Relaxed crystal structures

Lu2TiAl3 (R-3m), relaxed in r2SCAN:
{"group": "R-3m", "cell": {"a": 5.566, "c": 13.323}, "sites": [["Lu", "6c", 0, 0, 0.372], ["Ti", "3a", 0, 0, 0], ["Al", "9d", 0.5, 0, 0.5]]}

Fe2GaAl3 (P4mm), relaxed in r2SCAN:
{"group": "P4mm", "cell": {"a": 3.036, "c": 8.331}, "sites": [["Fe", "1a", 0, 0, 0], ["Fe", "1b", 0.5, 0.5, 0.4997], ["Ga", "1a", 0, 0, 0.3419], ["Al", "1a", 0, 0, 0.6548], ["Al", "1b", 0.5, 0.5, 0.8454], ["Al", "1b", 0.5, 0.5, 0.1566]]}

Fe2GaAl3 (P4mm), no spin, relaxed in r2SCAN:
{"group": "P4mm", "cell": {"a": 2.992, "c": 8.366}, "sites": [["Fe", "1a", 0, 0, 0], ["Fe", "1b", 0.5, 0.5, 0.5002], ["Ga", "1a", 0, 0, 0.3427], ["Al", "1a", 0, 0, 0.6524], ["Al", "1b", 0.5, 0.5, 0.8462], ["Al", "1b", 0.5, 0.5, 0.1552]]}

Ru2GaAl3 (C2), relaxed in r2SCAN:
{"group": "C2", "cell": {"a": 4.703, "b": 8.019, "c": 4.962, "beta": 118}, "sites": [["Ru", "2a", 0, 0, 0], ["Ru", "2b", 0, 0.7486, 0.5], ["Ga", "2a", 0, 0.3315, 0], ["Al", "2a", 0, 0.6712, 0], ["Al", "2b", 0, 0.0793, 0.5], ["Al", "2b", 0, 0.4209, 0.5]]}

Hf2BeAl3 (P63/mmc), relaxed in r2SCAN:
{"group": "P6_3/mmc", "cell": {"a": 5.195, "c": 8.271}, "sites": [["Hf", "4f", "1/3", "2/3", 0.0665], ["Be", "2a", 0, 0, 0], ["Al", "6h", 0.8318, 0.6636, 0.25]]}
